Relaxed structures from a DFT study of Tl on Ga's site at the antiphase boundary on (110) in GaAs (F-43m); after sliding sideways from the ideal structure

They can include metastable forms, forms that only their symmetry keeps from distorting, and reference structures, such as a clean host or a free molecule. Many lattices were held, and may come from another functional. Learned potentials proposed many of the starting structures, and made any amorphous part.

A periodic cell with the fault and a point defect at one site (108 As, 107 Ga and 1 Tl atoms), relaxed in r2SCAN:
216
Lattice="0 11.3437 0 -12.0318 0 0 0 0 36.1827" pbc="T T T"
Ga -6.016 2.986 0.946
As -8.014 4.407 0.932
As -4.017 4.407 0.932
As 0 4.412 0.938
Ga -10.027 8.672 0.947
Ga -6.016 8.683 0.947
Ga -2.005 8.672 0.947
As -8.024 10.094 0.941
As -4.008 10.094 0.94
As 0 10.091 0.911
Ga -10.025 2.997 0.953
Ga -2.006 2.997 0.953
Ga -8.023 0.163 2.944
Ga -4.009 0.163 2.944
Ga 0 0.167 2.903
Ga -8.002 5.836 2.918
Ga -4.03 5.836 2.918
Ga 0 5.835 2.933
As -10.012 7.231 2.945
As -2.02 7.231 2.944
As -10.025 1.585 2.972
As -6.016 1.579 2.969
As -2.007 1.585 2.972
As -6.016 7.273 2.958
As 0 10.026 4.82
As 0 4.441 4.942
As -8.004 4.458 4.932
As -4.028 4.458 4.931
Ga -10.018 8.67 4.937
Ga -2.014 8.67 4.937
Ga -6.016 3.024 4.968
Ga -10.007 3.057 4.954
Ga -2.025 3.057 4.954
Ga -6.016 8.704 4.971
As -8.028 10.107 4.95
As -4.004 10.107 4.95
As -6.016 1.503 6.939
As -9.937 1.589 6.937
As -2.095 1.589 6.937
As -10.03 7.169 6.936
As -6.016 7.182 6.941
As -2.002 7.169 6.936
Ga -8.015 0.065 7.044
Ga -4.017 0.065 7.044
Ga -8.018 5.72 7.045
Ga -4.014 5.72 7.045
Ga 0 5.71 7.048
Tl -0.001 11.282 7.166
Ga 0 4.214 8.945
Ga -8.019 9.902 8.937
Ga -4.013 9.902 8.937
As -6.016 2.76 9.046
Ga -8.008 4.236 8.955
Ga -4.023 4.236 8.955
As -6.016 8.438 9.048
As -10.005 2.788 9.063
As -2.027 2.788 9.063
As -9.979 8.375 9.076
As -2.053 8.374 9.076
Ga 0 9.708 9.162
Ga -10.014 1.241 11.014
Ga -6.016 1.239 11.015
Ga -2.018 1.241 11.014
Ga -10.009 6.873 11.048
Ga -6.016 6.928 11.031
Ga -2.023 6.873 11.048
As -8.019 11.166 11.046
As -4.013 11.166 11.046
As -7.997 5.49 11.067
As -4.036 5.49 11.067
As 0 5.489 11.051
As 0 11.179 11.104
As -10.026 2.671 13.024
As -6.016 2.659 13.031
As -2.007 2.671 13.024
As -10.026 8.345 13.028
As -2.006 8.345 13.028
As -6.016 8.357 13.032
Ga -8.013 4.081 13.061
Ga -4.019 4.082 13.061
Ga 0 4.087 13.052
Ga -8.024 9.768 13.055
Ga -4.009 9.768 13.055
Ga 0 9.764 13.092
Ga -6.016 1.247 15.044
Ga -10.026 1.257 15.042
Ga -2.006 1.257 15.042
As 0 5.509 15.049
Ga -10.026 6.925 15.041
Ga -6.016 6.927 15.039
Ga -2.007 6.925 15.041
As -8.02 5.508 15.052
As -4.012 5.508 15.052
As -8.025 11.18 15.054
As -4.008 11.18 15.054
As 0 11.185 15.077
As -6.016 2.672 17.049
Ga 0 4.093 17.05
As -6.016 8.344 17.049
As -10.027 2.676 17.051
As -2.006 2.676 17.051
Ga -8.02 4.092 17.052
Ga -4.012 4.092 17.052
As -10.027 8.342 17.052
As -2.005 8.342 17.052
Ga -8.023 9.76 17.051
Ga -4.01 9.76 17.051
Ga 0 9.76 17.065
As -8.021 5.51 19.049
As -4.012 5.51 19.049
As 0 5.51 19.049
As -8.022 11.182 19.047
As -4.011 11.182 19.047
Ga -10.027 1.255 19.06
Ga -6.016 1.255 19.059
Ga -2.006 1.255 19.06
Ga -10.027 6.925 19.062
Ga -6.016 6.928 19.061
Ga -2.006 6.925 19.062
As 0 11.183 19.056
Ga -8.021 4.091 21.045
Ga -4.012 4.091 21.045
Ga -0.001 4.09 21.045
Ga -8.022 9.764 21.044
Ga -4.011 9.764 21.044
Ga -0.001 9.763 21.05
As -10.026 2.675 21.071
As -6.016 2.673 21.071
As -2.007 2.675 21.071
As -10.027 8.346 21.072
As -6.016 8.347 21.072
As -2.006 8.346 21.072
As -8.021 5.495 23.045
As -4.011 5.495 23.045
As -0.001 5.495 23.045
As -8.022 11.167 23.045
As -4.011 11.167 23.045
As 0 11.168 23.047
Ga -10.027 1.234 23.071
Ga -6.016 1.233 23.071
Ga -2.006 1.234 23.071
Ga -10.027 6.905 23.071
Ga -6.016 6.906 23.07
Ga -2.006 6.905 23.071
As -10.026 2.756 25.035
As -6.016 2.755 25.035
As -2.006 2.756 25.035
As -10.027 8.427 25.035
As -6.016 8.427 25.035
As -2.006 8.427 25.035
Ga -8.021 4.211 25.142
Ga -4.012 4.211 25.142
Ga 0 4.211 25.141
Ga -8.022 9.883 25.142
Ga -4.011 9.883 25.142
Ga -0.001 9.882 25.142
Ga -8.022 0.041 27.031
Ga -4.011 0.041 27.031
Ga 0 0.041 27.029
Ga -8.021 5.713 27.031
Ga -4.011 5.713 27.031
Ga 0 5.712 27.031
As -10.027 1.496 27.137
As -6.016 1.495 27.137
As -2.006 1.496 27.137
As -10.027 7.167 27.137
As -6.016 7.168 27.137
As -2.006 7.167 27.137
Ga -10.026 3.018 29.103
Ga -6.016 3.016 29.103
Ga -2.006 3.018 29.102
As -8.021 4.428 29.126
As -4.012 4.427 29.126
As 0 4.427 29.126
Ga -10.026 8.69 29.102
Ga -6.016 8.69 29.103
Ga -2.006 8.69 29.102
As -8.021 10.1 29.128
As -4.011 10.1 29.127
As 0 10.1 29.123
Ga -8.022 0.16 31.129
Ga -4.01 0.16 31.129
Ga 0 0.162 31.121
As -10.026 1.578 31.101
As -6.016 1.576 31.101
As -2.005 1.578 31.101
Ga -8.02 5.832 31.127
Ga -4.011 5.832 31.126
Ga 0 5.833 31.127
As -10.026 7.248 31.099
As -6.016 7.25 31.1
As -2.006 7.248 31.098
Ga -10.026 3 33.113
Ga -6.016 2.996 33.113
Ga -2.006 3 33.113
As -8.02 4.415 33.123
As -4.012 4.415 33.123
As 0 4.416 33.124
Ga -10.026 8.668 33.11
Ga -6.016 8.669 33.113
Ga -2.005 8.668 33.11
As -8.022 10.084 33.125
As -4.01 10.084 33.125
As 0 10.084 33.112
Ga -8.025 0.162 35.122
Ga -4.007 0.162 35.121
Ga 0 0.163 35.103
As -10.027 1.582 35.121
As -6.016 1.572 35.118
As -2.005 1.582 35.121
Ga -8.02 5.833 35.122
Ga -4.012 5.833 35.122
Ga 0 5.834 35.124
As -10.026 7.251 35.121
As -6.016 7.254 35.125
As -2.006 7.251 35.121

A periodic cell with the fault and a point defect at one site (108 As, 107 Ga and 1 Tl atoms), relaxed in r2SCAN:
216
Lattice="0 11.3437 0 -12.0318 0 0 0 0 36.1827" pbc="T T T"
Ga -10.027 2.996 0.905
As -8.021 4.416 0.944
As -4.011 4.417 0.945
As -0.001 4.417 0.944
Ga -10.027 8.665 0.95
Ga -5.996 8.672 0.929
Ga -2.026 8.674 0.929
As -8.009 10.064 0.919
As -4.011 10.109 0.931
As -0.013 10.065 0.919
Ga -6.016 2.998 0.957
Ga -2.006 2.999 0.956
As -10.027 1.483 2.824
Ga -8.003 0.127 2.917
Ga -0.02 0.127 2.917
Ga -4.011 0.166 2.945
Ga -4.01 5.84 2.942
Ga -7.997 5.872 2.919
Ga -0.024 5.872 2.919
As -6.02 1.579 2.972
As -2.002 1.58 2.971
As -10.026 7.256 2.971
As -5.997 7.283 2.955
As -2.024 7.283 2.954
Tl -10.025 3.013 4.985
Ga -5.99 3.023 4.973
Ga -2.029 3.024 4.973
As -4.01 4.44 4.951
As -7.883 4.544 4.951
As -0.137 4.544 4.951
Ga -10.027 8.691 4.979
Ga -6.015 8.698 4.979
Ga -2.006 8.698 4.98
As -12.029 10.107 4.953
As -8.025 10.107 4.953
As -4.011 10.111 4.955
As -6.017 1.503 6.947
As -2.003 1.504 6.947
As -10.026 7.173 6.951
As -6.005 7.192 6.97
As -2.015 7.192 6.969
Ga -7.984 0.001 7.082
Ga -4.01 0.049 7.055
Ga -0.035 0.002 7.081
As -10.025 1.39 7.095
Ga -8.002 5.741 7.078
Ga -4.01 5.719 7.056
Ga -0.019 5.74 7.079
Ga -4.011 4.214 8.946
Ga -12.031 4.208 8.951
Ga -8.022 4.208 8.951
Ga -7.997 9.858 8.972
Ga -4.009 9.905 8.962
Ga -0.021 9.858 8.971
As -10.026 2.751 9.112
As -6.015 2.756 9.056
As -2.006 2.756 9.055
As -10.026 8.428 9.059
As -5.99 8.426 9.084
As -2.029 8.426 9.084
Ga -6.018 1.238 11.028
Ga -2.001 1.238 11.028
Ga -10.026 6.906 11.025
Ga -6.008 6.895 11.037
Ga -2.014 6.895 11.036
Ga -10.026 1.235 11.065
As -8.021 5.494 11.05
As -4.011 5.479 11.057
As 0 5.494 11.05
As -8.021 11.167 11.055
As -4.01 11.179 11.06
As 0.001 11.167 11.054
As -6.019 2.673 13.03
As -2.001 2.674 13.03
As -10.027 8.346 13.025
As -6.014 8.344 13.03
As -2.007 8.345 13.029
As -10.026 2.677 13.053
Ga -8.021 4.094 13.056
Ga -4.01 4.082 13.059
Ga 0 4.095 13.056
Ga -8.02 9.762 13.055
Ga -4.011 9.764 13.054
Ga -0.001 9.763 13.054
Ga -6.018 1.252 15.04
Ga -2.003 1.253 15.04
Ga -10.027 6.928 15.039
Ga -6.015 6.926 15.042
Ga -2.007 6.927 15.042
Ga -10.026 1.253 15.055
As -8.021 5.512 15.053
As -4.01 5.508 15.052
As -0.001 5.512 15.052
As -8.022 11.178 15.054
As -4.01 11.181 15.052
As 0 11.179 15.053
As -6.017 2.672 17.048
As -2.005 2.673 17.049
Ga -8.022 4.091 17.05
Ga -4.011 4.09 17.049
Ga -0.001 4.091 17.049
As -10.027 2.674 17.058
As -10.027 8.344 17.05
As -6.015 8.345 17.051
As -2.007 8.345 17.051
Ga -8.022 9.761 17.052
Ga -4.011 9.763 17.05
Ga -0.001 9.761 17.051
As -8.022 5.51 19.047
As -4.012 5.509 19.047
As -0.002 5.51 19.047
As -8.022 11.181 19.048
As -4.012 11.183 19.047
As -0.001 11.181 19.048
Ga -10.028 1.254 19.064
Ga -6.018 1.255 19.058
Ga -2.006 1.255 19.059
Ga -10.028 6.925 19.059
Ga -6.016 6.926 19.059
Ga -2.007 6.926 19.06
Ga -8.022 4.091 21.043
Ga -4.012 4.091 21.043
Ga -0.002 4.091 21.043
Ga -8.022 9.762 21.043
Ga -4.012 9.764 21.043
Ga -0.002 9.762 21.043
As -10.028 2.675 21.073
As -6.018 2.674 21.07
As -2.007 2.674 21.07
As -10.028 8.346 21.07
As -6.017 8.346 21.07
As -2.008 8.346 21.07
As -8.023 5.495 23.043
As -4.012 5.494 23.044
As -0.002 5.496 23.043
As -8.023 11.166 23.043
As -4.012 11.167 23.044
As -0.002 11.167 23.043
Ga -10.028 1.233 23.069
Ga -6.018 1.233 23.068
Ga -2.007 1.233 23.069
Ga -10.028 6.905 23.068
Ga -6.017 6.905 23.068
Ga -2.008 6.906 23.069
As -10.028 2.755 25.03
As -6.018 2.755 25.033
As -2.007 2.755 25.033
As -10.028 8.427 25.033
As -6.017 8.427 25.033
As -2.008 8.427 25.033
Ga -8.023 4.21 25.139
Ga -4.013 4.21 25.14
Ga -0.002 4.21 25.139
Ga -8.023 9.882 25.14
Ga -4.013 9.883 25.14
Ga -0.002 9.882 25.139
Ga -8.022 0.041 27.028
Ga -4.012 0.041 27.029
Ga -0.002 0.041 27.027
Ga -8.022 5.712 27.029
Ga -4.012 5.711 27.029
Ga -0.002 5.712 27.028
As -10.028 1.496 27.131
As -6.018 1.496 27.135
As -2.007 1.496 27.136
As -10.028 7.166 27.135
As -6.017 7.167 27.134
As -2.007 7.167 27.135
Ga -10.028 3.018 29.092
Ga -6.018 3.017 29.101
Ga -2.006 3.018 29.101
As -8.022 4.428 29.125
As -4.012 4.427 29.125
As -0.001 4.429 29.125
Ga -10.028 8.689 29.099
Ga -6.016 8.689 29.098
Ga -2.008 8.69 29.098
As -8.022 10.097 29.123
As -4.012 10.1 29.125
As -0.002 10.098 29.123
Ga -8.022 0.157 31.123
Ga -4.012 0.16 31.126
Ga -0.002 0.158 31.123
As -10.027 1.573 31.084
As -6.018 1.575 31.099
As -2.006 1.576 31.099
Ga -8.022 5.834 31.125
Ga -4.012 5.831 31.126
Ga -0.002 5.835 31.125
As -6.016 7.249 31.097
As -2.008 7.25 31.097
As -10.028 7.25 31.099
Ga -10.027 2.997 33.086
Ga -6.02 2.997 33.109
Ga -2.003 2.998 33.109
As -8.023 4.415 33.12
As -4.011 4.407 33.119
As 0 4.416 33.12
Ga -10.028 8.668 33.112
Ga -6.015 8.667 33.109
Ga -2.008 8.668 33.109
As -8.021 10.083 33.121
As -4.012 10.088 33.125
As -0.002 10.084 33.121
Ga -8.021 0.161 35.117
Ga -4.011 0.176 35.116
Ga -0.002 0.162 35.117
As -10.027 1.579 35.086
As -6.02 1.586 35.123
As -2.003 1.586 35.122
Ga -8.021 5.83 35.123
Ga -4.011 5.821 35.118
Ga -0.002 5.831 35.123
As -10.027 7.247 35.122
As -6.011 7.242 35.114
As -2.012 7.243 35.114

A periodic cell with the fault and a point defect at one site (108 As, 107 Ga and 1 Tl atoms), relaxed in r2SCAN:
216
Lattice="0 11.3437 0 -12.0318 0 0 0 0 36.1827" pbc="T T T"
As 0 9.976 0.795
Ga -10.003 3.032 0.937
Ga -2.028 3.032 0.938
As -8.002 4.442 0.931
As -4.029 4.442 0.931
As 0 4.418 0.946
Ga -10.003 8.632 0.929
Ga -2.029 8.631 0.929
As -8.025 10.089 0.946
As -4.007 10.089 0.946
Ga -6.016 3 0.957
Ga -6.016 8.676 0.957
Tl 0.001 0.146 2.946
Ga -7.998 0.163 2.949
Ga -4.033 0.163 2.949
Ga -8.018 5.841 2.947
Ga -4.014 5.841 2.947
Ga 0 5.833 2.948
As -6.016 1.585 2.978
As -9.894 1.685 2.978
As -2.136 1.685 2.978
As -10.028 7.252 2.974
As -6.016 7.263 2.976
As -2.004 7.252 2.974
Ga -6.016 3.023 4.983
Ga -10.001 3.056 5.004
Ga -2.031 3.056 5.003
As 0 4.433 4.956
As -8.001 4.461 4.971
As -4.03 4.462 4.971
Ga -10.004 8.65 5.009
Ga -6.016 8.699 4.982
Ga -2.028 8.65 5.009
As -8.027 10.103 4.956
As -4.005 10.103 4.956
As -0.001 9.994 5.11
As -6.016 1.496 6.95
As -10.025 1.503 6.951
As -2.008 1.503 6.951
As -10.011 7.141 6.976
As -2.022 7.141 6.976
As -6.016 7.191 6.966
Ga -8.023 0.042 7.056
Ga -4.009 0.042 7.056
Ga 0 0.053 7.113
Ga -7.995 5.713 7.082
Ga -4.037 5.712 7.081
Ga 0 5.704 7.061
Ga -8.011 4.201 8.96
Ga -4.022 4.201 8.959
Ga 0 4.207 8.953
Ga -8.025 9.89 8.953
Ga -4.008 9.89 8.953
Ga -0.001 9.888 8.988
As -6.016 2.739 9.065
As -10.024 2.755 9.06
As -2.008 2.755 9.06
As -10.026 8.429 9.062
As -6.016 8.443 9.068
As -2.007 8.428 9.061
Ga -10.027 1.236 11.029
Ga -6.017 1.224 11.031
Ga -2.006 1.236 11.029
As -0.001 5.497 11.048
Ga -10.027 6.907 11.027
Ga -6.017 6.909 11.026
Ga -2.007 6.907 11.026
As -8.021 5.496 11.051
As -4.013 5.496 11.05
As -8.026 11.166 11.054
As -4.007 11.166 11.054
As -0.001 11.17 11.077
As -10.027 2.679 13.026
As -6.017 2.675 13.023
As -2.006 2.679 13.026
As -10.028 8.345 13.029
As -6.017 8.347 13.026
As -2.006 8.345 13.029
Ga -8.021 4.094 13.053
Ga -4.013 4.094 13.053
Ga -0.001 4.096 13.051
Ga -8.024 9.762 13.054
Ga -4.01 9.762 13.054
Ga -0.001 9.761 13.069
Ga -10.027 1.258 15.038
Ga -6.017 1.256 15.036
Ga -2.006 1.258 15.038
As -0.001 5.511 15.05
Ga -10.027 6.926 15.04
Ga -6.017 6.928 15.038
Ga -2.007 6.926 15.04
As -8.023 11.183 15.049
As -4.011 11.183 15.049
As -8.021 5.511 15.05
As -4.012 5.51 15.05
As -0.001 11.185 15.059
As -10.027 2.675 17.048
As -6.017 2.674 17.046
As -2.006 2.675 17.048
Ga -8.022 4.092 17.048
Ga -4.012 4.092 17.048
Ga -0.001 4.092 17.047
As -10.027 8.346 17.048
As -6.017 8.348 17.046
As -2.006 8.346 17.048
Ga -8.023 9.765 17.047
Ga -4.011 9.765 17.047
Ga -0.001 9.764 17.052
As -8.021 5.511 19.044
As -4.012 5.511 19.044
As 0 5.511 19.044
As -8.022 11.183 19.044
As -4.011 11.183 19.044
As 0 11.183 19.047
Ga -10.027 1.256 19.057
Ga -6.016 1.256 19.055
Ga -2.006 1.256 19.057
Ga -10.027 6.927 19.056
Ga -6.016 6.929 19.054
Ga -2.006 6.927 19.057
Ga -8.021 4.092 21.04
Ga -4.011 4.092 21.04
Ga 0 4.092 21.04
Ga -8.021 9.764 21.04
Ga -4.011 9.764 21.04
Ga 0 9.763 21.04
As -10.026 2.676 21.067
As -6.016 2.675 21.067
As -2.006 2.676 21.067
As -10.026 8.347 21.067
As -6.016 8.347 21.067
As -2.006 8.347 21.067
As -8.021 5.495 23.04
As -4.011 5.495 23.04
As 0 5.496 23.041
As -8.021 11.167 23.041
As -4.01 11.167 23.041
As 0 11.168 23.038
Ga -10.026 1.234 23.065
Ga -6.016 1.233 23.064
Ga -2.005 1.234 23.065
Ga -10.026 6.905 23.065
Ga -6.016 6.906 23.065
Ga -2.005 6.906 23.065
As -10.025 2.755 25.03
As -6.015 2.753 25.03
As -2.005 2.755 25.03
As -10.026 8.427 25.03
As -6.015 8.427 25.03
As -2.005 8.427 25.03
Ga -8.02 4.209 25.136
Ga -4.011 4.21 25.136
Ga 0.001 4.209 25.136
Ga -8.021 9.882 25.137
Ga -4.01 9.883 25.137
Ga 0.001 9.882 25.132
Ga -8.021 0.039 27.027
Ga -4.009 0.039 27.027
Ga 0.001 0.041 27.018
Ga -8.019 5.711 27.025
Ga -4.011 5.711 27.025
Ga 0.001 5.71 27.025
As -10.026 1.496 27.133
As -6.015 1.494 27.133
As -2.004 1.496 27.133
As -10.025 7.165 27.13
As -6.015 7.167 27.132
As -2.005 7.165 27.13
Ga -10.025 3.018 29.098
Ga -6.015 3.015 29.098
Ga -2.005 3.019 29.098
As -8.019 4.427 29.121
As -4.011 4.427 29.121
As 0.001 4.428 29.123
Ga -10.025 8.685 29.095
Ga -6.015 8.687 29.098
Ga -2.005 8.685 29.095
As -8.021 10.096 29.123
As -4.009 10.096 29.123
As 0.001 10.095 29.108
Ga -8.024 0.158 31.122
Ga -4.006 0.158 31.122
Ga 0.001 0.159 31.101
As -10.026 1.577 31.095
As -6.015 1.568 31.093
As -2.004 1.577 31.095
Ga -8.018 5.829 31.123
Ga -4.011 5.829 31.123
Ga 0.001 5.83 31.125
As -10.024 7.245 31.095
As -6.015 7.249 31.099
As -2.006 7.246 31.095
Ga -10.025 2.992 33.112
Ga -6.015 2.982 33.105
Ga -2.005 2.993 33.112
As -8.014 4.403 33.115
As -4.016 4.403 33.115
As 0.001 4.409 33.122
Ga -10.024 8.667 33.105
Ga -6.015 8.679 33.105
Ga -2.006 8.667 33.105
As -8.023 10.09 33.123
As -4.007 10.09 33.123
As 0.001 10.084 33.089
Ga -8.021 0.161 35.126
Ga -4.01 0.161 35.126
Ga 0 0.159 35.079
As -10.026 1.58 35.128
As -6.015 1.579 35.128
As -2.005 1.58 35.129
Ga -8 5.832 35.102
Ga -4.031 5.832 35.102
Ga 0 5.827 35.121
As -10.011 7.226 35.101
As -2.02 7.226 35.101
As -6.015 7.27 35.115

A periodic cell with the fault and a point defect at one site (108 As, 107 Ga and 1 Tl atoms), relaxed in r2SCAN:
216
Lattice="0 11.3437 0 -12.0318 0 0 0 0 36.1827" pbc="T T T"
As -4.012 4.421 0.95
As -8.024 10.089 0.95
Tl -10.027 2.986 0.971
Ga -5.994 3 0.963
Ga -2.03 3 0.962
As -7.888 4.524 0.951
As -0.135 4.523 0.95
Ga -10.028 8.67 0.962
Ga -6.014 8.678 0.962
Ga -2.011 8.678 0.961
As -4.012 10.099 0.95
As -0.001 10.09 0.951
Ga -7.999 0.122 2.981
Ga -0.027 0.123 2.983
Ga -4.012 0.167 2.955
As -6.022 1.581 2.981
As -2.004 1.582 2.981
Ga -4.012 5.836 2.954
Ga -7.998 5.871 2.975
Ga -0.026 5.871 2.975
As -10.028 7.255 2.98
As -5.998 7.279 2.995
As -2.027 7.28 2.995
As -10.028 1.468 3.138
Ga -10.028 3.023 5.029
Ga -6.017 3.019 4.984
Ga -2.008 3.02 4.984
As -8.021 4.433 4.956
As -4.013 4.431 4.957
As -0.004 4.433 4.956
Ga -10.028 8.684 4.989
Ga -5.996 8.689 5.009
Ga -2.029 8.689 5.009
As -8.007 10.075 4.984
As -4.013 10.121 4.971
As -0.018 10.075 4.985
As -10.028 1.504 6.984
As -6.02 1.502 6.956
As -2.005 1.502 6.956
As -10.028 7.163 6.955
As -6.011 7.159 6.963
As -2.014 7.158 6.963
Ga -8.022 0.044 7.065
Ga -0.003 0.044 7.066
Ga -4.012 0.053 7.067
Ga -8.022 5.708 7.06
Ga -4.013 5.699 7.066
Ga -0.003 5.708 7.061
Ga -8.025 4.212 8.956
Ga -4.012 4.203 8.956
Ga 0 4.211 8.957
Ga -8.022 9.883 8.953
Ga -4.012 9.886 8.951
Ga -0.002 9.883 8.954
As -10.028 2.757 9.084
As -6.021 2.755 9.062
As -2.004 2.755 9.062
As -10.028 8.427 9.056
As -6.016 8.427 9.06
As -2.008 8.427 9.06
Ga -10.028 1.232 11.039
Ga -6.018 1.232 11.025
Ga -2.005 1.232 11.026
As -4.012 5.496 11.048
Ga -10.028 6.909 11.025
Ga -6.016 6.908 11.026
Ga -2.008 6.908 11.026
As -4.012 11.167 11.05
As -8.022 5.499 11.05
As -0.002 5.5 11.05
As -8.023 11.165 11.052
As -0.001 11.165 11.052
As -10.028 2.677 13.031
As -6.017 2.675 13.023
As -2.006 2.675 13.023
Ga -4.012 4.092 13.049
As -10.028 8.347 13.025
As -6.016 8.347 13.026
As -2.007 8.347 13.026
Ga -8.022 4.093 13.051
Ga -0.002 4.094 13.05
Ga -8.022 9.763 13.053
Ga -4.012 9.765 13.052
Ga -0.002 9.763 13.053
Ga -10.028 1.256 15.04
Ga -6.017 1.256 15.035
Ga -2.006 1.256 15.036
As -8.022 5.511 15.048
As -4.011 5.509 15.047
As -0.001 5.511 15.048
Ga -10.027 6.927 15.036
Ga -6.016 6.926 15.036
Ga -2.007 6.927 15.037
As -8.022 11.183 15.048
As -4.011 11.184 15.047
As -0.001 11.183 15.049
As -10.027 2.674 17.048
As -6.016 2.674 17.044
As -2.005 2.674 17.045
Ga -8.022 4.092 17.045
Ga -4.01 4.091 17.045
Ga 0 4.092 17.045
As -10.027 8.346 17.045
As -6.016 8.346 17.044
As -2.006 8.346 17.045
Ga -8.022 9.763 17.045
Ga -4.01 9.764 17.045
Ga -0.001 9.763 17.045
As -8.021 5.511 19.042
As -4.011 5.51 19.042
As 0 5.511 19.042
As -8.021 11.183 19.042
As -4.01 11.183 19.042
As 0 11.182 19.042
Ga -10.027 1.255 19.055
Ga -6.016 1.256 19.053
Ga -2.005 1.255 19.055
Ga -10.026 6.927 19.055
Ga -6.015 6.928 19.052
Ga -2.006 6.927 19.054
Ga -8.02 4.092 21.038
Ga -4.01 4.092 21.038
Ga 0 4.092 21.038
Ga -8.02 9.764 21.038
Ga -4.01 9.765 21.038
Ga 0 9.763 21.038
As -10.026 2.676 21.064
As -6.015 2.675 21.065
As -2.005 2.675 21.065
As -10.026 8.347 21.065
As -6.015 8.347 21.064
As -2.006 8.347 21.065
As -8.02 5.496 23.038
As -4.01 5.494 23.039
As 0 5.496 23.038
As -8.02 11.167 23.038
As -4.01 11.168 23.039
As 0.001 11.168 23.038
Ga -10.026 1.234 23.059
Ga -6.015 1.234 23.063
Ga -2.004 1.235 23.064
Ga -10.026 6.905 23.063
Ga -6.014 6.905 23.062
Ga -2.005 6.906 23.063
As -10.025 2.756 25.021
As -6.015 2.755 25.03
As -2.004 2.755 25.03
As -10.025 8.427 25.028
As -6.014 8.427 25.027
As -2.005 8.427 25.027
Ga -12.031 4.211 25.134
Ga -8.02 4.211 25.135
Ga -4.01 4.21 25.136
Ga -8.02 9.881 25.133
Ga -4.01 9.883 25.135
Ga 0.001 9.881 25.133
Ga -8.019 0.038 27.023
Ga -4.009 0.039 27.026
Ga 0.001 0.038 27.022
Ga -8.019 5.713 27.025
Ga -4.009 5.711 27.025
Ga 0.001 5.713 27.024
As -10.025 1.494 27.119
As -6.015 1.494 27.131
As -2.003 1.494 27.132
As -10.025 7.167 27.13
As -6.014 7.168 27.129
As -2.005 7.168 27.129
Ga -10.025 3.017 29.075
Ga -6.018 3.016 29.096
Ga -2.001 3.017 29.096
As -12.03 4.429 29.12
As -8.021 4.428 29.12
As -4.009 4.42 29.118
Ga -10.025 8.688 29.098
Ga -6.012 8.687 29.095
Ga -2.006 8.688 29.095
As -8.018 10.097 29.12
As -4.009 10.101 29.124
As 0 10.097 29.12
Ga -8.019 0.159 31.12
Ga -4.01 0.173 31.119
Ga -0.001 0.159 31.12
As -10.026 1.575 31.064
As -6.018 1.582 31.098
As -2.002 1.583 31.098
Ga -8.019 5.828 31.126
Ga -4.009 5.819 31.119
Ga 0.001 5.829 31.125
As -10.025 7.245 31.096
As -6.008 7.239 31.09
As -2.01 7.24 31.09
Ga -10.027 2.995 33.068
Ga -6.016 2.998 33.115
Ga -2.005 2.999 33.115
As -8.021 4.415 33.128
As -4.011 4.415 33.129
As 0 4.416 33.128
Ga -10.027 8.663 33.11
Ga -5.995 8.67 33.09
Ga -2.026 8.67 33.09
As -8.008 10.063 33.103
As -4.011 10.107 33.115
As -0.014 10.063 33.103
As -10.028 1.478 34.984
Ga -8.001 0.126 35.102
Ga -0.023 0.126 35.102
Ga -4.012 0.168 35.128
As -6.021 1.582 35.129
As -2.003 1.582 35.129
Ga -4.012 5.838 35.127
Ga -7.999 5.869 35.106
Ga -0.025 5.869 35.106
As -10.028 7.256 35.129
As -5.999 7.28 35.113
As -2.025 7.28 35.113
